Relaxed surfaces of SrTe2 (I4/mcm)

Miller indices refer to the conventional cell with roughly a = 7.1 Å, c = 8.4 Å. A slab's termination, or an adsorbate's site, needn't be the most stable one. Unless it was free, the lattice is the bulk crystal's, which may come from another functional.

A (112) slab (10 Sr and 20 Te atoms), relaxed in r2SCAN:
30
Lattice="6.5489 0 0 0 9.9935 0 0 0 30.1256" pbc="T T F"
Te 4.512 7.495 7.597
Te 5.816 1.097 8.564
Te 5.816 3.9 8.564
Sr 2.571 5.06 8.755
Sr 2.571 9.93 8.755
Te 0.108 7.495 9.396
Te 1.953 2.498 10.907
Sr 6.226 0.014 11.789
Sr 6.226 4.983 11.789
Te 2.934 6.1 11.879
Te 2.934 8.89 11.879
Te 4.068 2.498 12.743
Te 5.731 7.495 14.158
Sr 3.52 0.012 15.063
Te 0.246 1.099 15.063
Te 0.246 3.898 15.063
Sr 3.52 4.985 15.063
Te 1.31 7.495 15.968
Te 2.973 2.498 17.383
Te 4.107 6.1 18.246
Te 4.107 8.89 18.246
Sr 0.815 0.014 18.336
Sr 0.815 4.983 18.336
Te 5.088 2.498 19.219
Te 0.384 7.495 20.729
Sr 4.47 5.06 21.37
Sr 4.47 9.93 21.37
Te 1.225 1.097 21.562
Te 1.225 3.9 21.562
Te 2.529 7.495 22.529

A (100) slab (10 Sr and 20 Te atoms), relaxed in r2SCAN:
30
Lattice="7.0665 0 0 0 8.4664 0 0 0 31.5084" pbc="T T F"
Te 1.206 0 7.625
Te 5.861 4.233 7.625
Sr 3.533 2.117 8.871
Sr 3.533 6.35 8.871
Te 6.198 0 9.511
Te 0.868 4.233 9.511
Te 2.6 0 11.27
Te 4.467 4.233 11.27
Sr 0 2.117 12.165
Sr 0 6.35 12.165
Te 4.571 0 13.243
Te 2.495 4.233 13.243
Te 0.975 0 14.749
Te 6.091 4.233 14.749
Sr 3.533 2.117 15.754
Sr 3.533 6.35 15.754
Te 6.091 0 16.759
Te 0.975 4.233 16.759
Te 2.495 0 18.265
Te 4.571 4.233 18.265
Sr 0 2.117 19.343
Sr 0 6.35 19.343
Te 4.467 0 20.238
Te 2.6 4.233 20.238
Te 0.868 0 21.998
Te 6.198 4.233 21.998
Sr 3.533 2.117 22.638
Sr 3.533 6.35 22.638
Te 5.861 0 23.884
Te 1.206 4.233 23.884

A (323) slab (14 Sr and 28 Te atoms), relaxed in r2SCAN with the first 18 atoms held:
42
Lattice="11.0279 0 0 0.9859 11.9074 0 0 0 25.8635" pbc="T T F"
Sr 6.153 4.437 10.92
Te 9.409 3.285 11.002
Te 7.145 9.425 11.097
Te 8.411 6.975 11.547
Te 5.161 1.207 11.642
Sr 8.417 0.056 11.724
Sr 0.639 7.582 12.529
Te 3.895 6.43 12.612
Te 0.645 0.662 12.707
Te 2.897 10.12 13.157
Sr 2.903 3.201 13.334
Te 10.675 4.352 13.252
Sr 6.153 10.727 14.139
Te 9.409 9.575 14.221
Te 6.159 3.808 14.317
Te 7.425 1.358 14.767
Sr 8.417 6.346 14.944
Te 5.161 7.498 14.862
Te 10.681 8.988 7.652
Te 7.407 3.321 7.957
Sr 7.552 10.056 7.972
Te 6.256 7.024 8.051
Te 8.672 0.847 8.322
Sr 9.344 5.96 8.579
Te 3.973 0.018 9.325
Sr 0.824 1.322 9.465
Te 1.597 6.281 9.463
Te 2.891 3.877 9.968
Sr 4.053 8.596 9.995
Te 11.759 9.979 10.005
Te 2.811 0.803 15.859
Sr 10.517 2.186 15.868
Te 0.651 6.906 15.895
Te 1.945 4.502 16.401
Sr 2.718 9.461 16.398
Te 10.597 10.764 16.538
Sr 5.226 4.823 17.285
Te 5.898 9.936 17.541
Te 8.314 3.758 17.812
Sr 7.018 0.727 17.891
Te 7.163 7.462 17.906
Te 3.889 1.795 18.212

A (112) slab (10 Sr and 20 Te atoms), relaxed in r2SCAN:
30
Lattice="6.5489 0 0 0 9.9935 0 0 0 31.5496" pbc="T T F"
Te 5.876 9.925 7.492
Sr 2.652 9.766 8.103
Te 0.375 7.511 8.478
Te 1.776 2.435 9.844
Sr 6.283 5.054 10.923
Te 2.997 6.042 10.883
Sr 6.341 9.87 10.93
Te 3.124 8.809 11.181
Te 3.948 2.428 11.628
Te 5.793 7.498 13.34
Te 0.199 1.1 14.08
Te 0.174 3.899 14.098
Sr 3.488 4.967 14.102
Sr 3.542 0.021 14.238
Te 1.4 7.454 15.124
Te 2.904 2.54 16.426
Sr 0.763 9.972 17.312
Sr 0.817 5.027 17.447
Te 4.131 6.094 17.452
Te 4.105 8.893 17.47
Te 5.06 2.496 18.209
Te 0.356 7.566 19.921
Te 1.18 1.185 20.369
Sr 4.512 0.123 20.62
Sr 4.57 4.939 20.627
Te 1.308 3.951 20.667
Te 2.528 7.559 21.706
Te 3.929 2.482 23.072
Sr 1.653 0.228 23.446
Te 4.977 0.068 24.057

A (411) slab (14 Sr and 28 Te atoms), relaxed in r2SCAN with the first 16 atoms held:
42
Lattice="11.0279 0 0 3.5421 11.411 0 0 0 26.8876" pbc="T T F"
Sr 5.167 7.933 11.344
Te 5.173 11.387 11.43
Te 12.939 7.059 12.098
Sr 12.945 10.513 12.184
Te 8.423 8.196 12.468
Te 10.675 3.997 12.739
Sr 6.153 1.681 13.024
Te 6.159 5.135 13.11
Te 2.897 0.806 13.778
Sr 2.903 4.26 13.864
Te 9.409 1.944 14.148
Te 4.175 9.156 14.419
Sr 10.681 6.839 14.704
Te 10.687 10.293 14.789
Te 7.425 5.965 15.458
Sr 7.431 9.419 15.544
Te 0.765 0.13 7.776
Te 7.015 0.883 7.966
Sr 10.801 8.971 8.456
Te 7.585 8.018 8.625
Sr 7.462 11.299 9.001
Te 3.072 9.441 9.119
Te 5.233 5.127 9.489
Te 11.734 6.083 9.706
Sr 11.654 2.697 9.871
Te 8.309 1.858 10.249
Sr 8.401 5.392 10.491
Te 3.923 3.022 10.77
Te 9.737 10.291 11.249
Te 2.861 7.061 15.638
Te 5.133 2.919 16.117
Sr 0.655 0.549 16.396
Te 11.775 4.083 16.638
Sr 8.43 3.244 17.017
Te 11.892 11.269 17.181
Te 3.823 0.814 17.399
Te 9.526 7.911 17.769
Sr 5.136 6.053 17.887
Te 5.013 9.334 18.263
Sr 12.825 8.381 18.431
Te 2.041 5.058 18.922
Te 8.291 5.811 19.111

A (100) slab (10 Sr and 20 Te atoms), relaxed in r2SCAN:
30
Lattice="7.0665 0 0 0 8.4664 0 0 0 33.0661" pbc="T T F"
Te 4.001 0.807 8.074
Te 3.065 3.426 8.074
Sr 0 2.117 8.259
Te 5.938 4.36 10.223
Te 1.128 8.34 10.223
Sr 3.533 2.117 11.226
Sr 3.533 6.35 11.401
Te 0.953 4.259 12.127
Te 6.113 8.441 12.127
Te 2.573 0.023 13.801
Te 4.493 4.211 13.801
Sr 0 2.117 14.723
Sr 0 6.35 14.744
Te 4.542 0.009 15.78
Te 2.524 4.224 15.78
Te 1.009 0.009 17.287
Te 6.057 4.224 17.287
Sr 3.533 2.117 18.343
Sr 3.533 6.35 18.322
Te 6.106 0.023 19.265
Te 0.96 4.211 19.265
Te 4.487 4.259 20.939
Te 2.58 8.441 20.939
Sr 0 6.35 21.665
Sr 0 2.117 21.84
Te 2.405 4.36 22.843
Te 4.661 8.34 22.843
Sr 3.533 2.117 24.808
Te 0.468 0.807 24.992
Te 6.599 3.426 24.992

A (213) slab (10 Sr and 20 Te atoms), relaxed in r2SCAN:
30
Lattice="6.5489 0 0 -2.7364 15.3342 0 0 0 24.8724" pbc="T T F"
Te -0.616 14.659 7.837
Sr 5.518 0.944 7.909
Te 2.61 2.643 7.878
Te 4.648 8.08 8.35
Te -0.694 11.826 8.359
Sr 2.651 10.723 8.915
Sr 2.632 5.574 9.666
Te 0.235 8.376 10.105
Te -0.677 4.835 10.198
Te 1.937 13.806 10.286
Sr 2.393 1.049 10.739
Te 5.699 2.15 10.887
Sr -0.285 11.463 11.784
Te 3.027 10.423 12.248
Te 3.999 14.02 12.172
Te 2.937 7.632 12.624
Te 1.966 4.036 12.701
Sr -0.299 6.593 13.088
Te 3.002 0.571 13.985
Sr -0.24 1.672 14.133
Te 4.028 4.25 14.587
Te 0.093 13.22 14.674
Te -0.819 9.68 14.767
Sr 3.332 12.482 15.206
Sr 3.314 7.333 15.958
Te 0.11 6.229 16.514
Te 1.317 9.975 16.522
Te 6.091 0.078 16.994
Sr 3.183 1.777 16.963
Te 0.032 3.396 17.035

A (211) slab (10 Sr and 20 Te atoms), relaxed in r2SCAN:
30
Lattice="6.5489 0 0 1.6603 10.9022 0 0 0 28.7231" pbc="T T F"
Te 4.841 3.363 8.036
Te 0.897 0.607 8.13
Sr 4.566 6.59 8.274
Te 1.222 7.117 8.542
Te 4.667 9.877 8.881
Sr 1.571 3.711 9.129
Sr 5.135 0.978 10.459
Te 7.486 8.319 11.052
Te 3.639 5.647 11.255
Te 1.853 1.37 11.572
Te 5.834 4.051 11.872
Sr 4.141 8.929 12.125
Sr 1.347 6.038 13.674
Te 6.324 10.846 13.935
Te 1.949 2.584 14.102
Te 4.6 6.576 14.621
Te 1.886 9.216 14.788
Sr 5.202 3.122 15.049
Sr 2.408 0.232 16.599
Te 7.264 5.109 16.851
Te 4.695 7.79 17.151
Te 2.91 3.514 17.468
Te 5.612 0.841 17.672
Sr 1.413 8.183 18.264
Sr 4.977 5.45 19.594
Te 3.542 10.186 19.842
Te 5.327 2.044 20.181
Sr 1.983 2.571 20.449
Te 5.652 8.554 20.593
Te 1.708 5.798 20.687

A (321) slab (12 Sr and 24 Te atoms), relaxed in r2SCAN with the first 14 atoms held:
36
Lattice="6.5489 0 0 0.5842 16.9049 0 0 0 26.3226" pbc="T T F"
Te 6.313 9.183 10.985
Te 1.896 7.458 11.519
Te 3.567 11.819 11.632
Sr 3.028 15.23 11.729
Sr 6.841 12.145 12.684
Te 6.303 15.556 12.782
Te 0.84 3.012 12.894
Te 2.972 1.287 13.428
Te 4.643 5.648 13.541
Sr 4.105 9.059 13.639
Sr 1.368 5.974 14.593
Te 0.83 9.385 14.691
Te 2.501 13.746 14.804
Te 4.632 12.021 15.338
Te 0.914 7.382 7.636
Te 0.281 2.234 7.897
Sr 0.67 10.614 8.264
Sr 4.168 7.646 8.876
Te 3.865 11.035 8.906
Te 5.261 15.352 9.336
Te 2.035 1.132 9.701
Te 0.875 13.644 9.709
Sr 1.279 4.69 9.785
Sr 5.298 1.413 10.748
Te 4.58 4.846 10.785
Te 6.365 16.358 15.537
Sr 5.063 2.886 15.574
Sr 3.117 16.514 16.538
Te 1.778 3.167 16.621
Te 3.522 7.56 16.613
Te 5.684 5.852 16.987
Te 0.532 10.169 17.416
Sr 6.778 13.558 17.447
Sr 3.727 10.59 18.058
Te 3.532 2.065 18.426
Te 3.483 13.822 18.687

A (321) slab (12 Sr and 24 Te atoms), relaxed in r2SCAN with the first 14 atoms held:
36
Lattice="6.5489 0 0 0.5842 16.9049 0 0 0 26.3226" pbc="T T F"
Te 6.313 9.183 10.985
Te 1.896 7.458 11.519
Te 3.567 11.819 11.632
Sr 3.028 15.23 11.729
Sr 6.841 12.145 12.684
Te 6.303 15.556 12.782
Te 0.84 3.012 12.894
Te 2.972 1.287 13.428
Te 4.643 5.648 13.541
Sr 4.105 9.059 13.639
Sr 1.368 5.974 14.593
Te 0.83 9.385 14.691
Te 2.501 13.746 14.804
Te 4.632 12.021 15.338
Te 0.91 7.39 7.646
Te 0.247 2.239 7.878
Sr 0.659 10.631 8.274
Sr 4.161 7.653 8.884
Te 3.854 11.044 8.903
Te 5.218 15.369 9.271
Te 2.005 1.163 9.698
Te 0.835 13.682 9.706
Sr 1.277 4.677 9.791
Sr 5.286 1.41 10.743
Te 4.584 4.844 10.792
Te 6.362 16.36 15.53
Sr 5.076 2.889 15.579
Sr 3.12 16.527 16.532
Te 1.808 3.136 16.624
Te 3.562 7.522 16.617
Te 5.728 5.835 17.052
Te 0.543 10.16 17.42
Sr 6.785 13.551 17.439
Sr 3.737 10.573 18.049
Te 3.565 2.06 18.444
Te 3.486 13.814 18.676

A (312) slab (12 Sr and 24 Te atoms), relaxed in r2SCAN with the first 14 atoms held:
36
Lattice="6.5489 0 0 -2.1522 16.3336 0 0 0 27.4907" pbc="T T F"
Te 0.83 13.678 11.652
Te 4.643 9.775 11.886
Te 0.84 7.08 12.205
Sr 2.444 2.282 12.757
Sr 1.368 10.449 12.757
Te 2.972 5.651 13.31
Te 5.719 2.956 13.629
Te 0.83 15.387 13.862
Te 3.577 12.692 14.181
Sr 5.181 7.894 14.733
Sr 4.105 16.061 14.733
Te -0.84 11.263 15.286
Te 1.906 8.568 15.605
Te 5.719 4.665 15.838
Te 2.546 2.734 7.835
Te -0.4 12.628 8.179
Sr 1.47 7.877 9.096
Sr 0.141 15.858 9.126
Te 1.742 11.159 9.237
Te 4.722 8.092 9.624
Te 1.654 4.553 9.724
Te 4.64 1.582 9.78
Sr 5.019 4.802 10.769
Sr 4.122 13.033 10.862
Te 0.104 0.063 11.41
Te 2.048 1.946 16.081
Sr 2.427 5.31 16.629
Sr 1.53 13.541 16.721
Te 4.062 0.428 17.711
Te -1.654 13.79 17.767
Te 1.827 10.251 17.867
Te 4.807 7.184 18.253
Sr -0.141 2.485 18.364
Sr 5.079 10.466 18.395
Te 0.4 5.715 19.311
Te 4.003 15.609 19.656
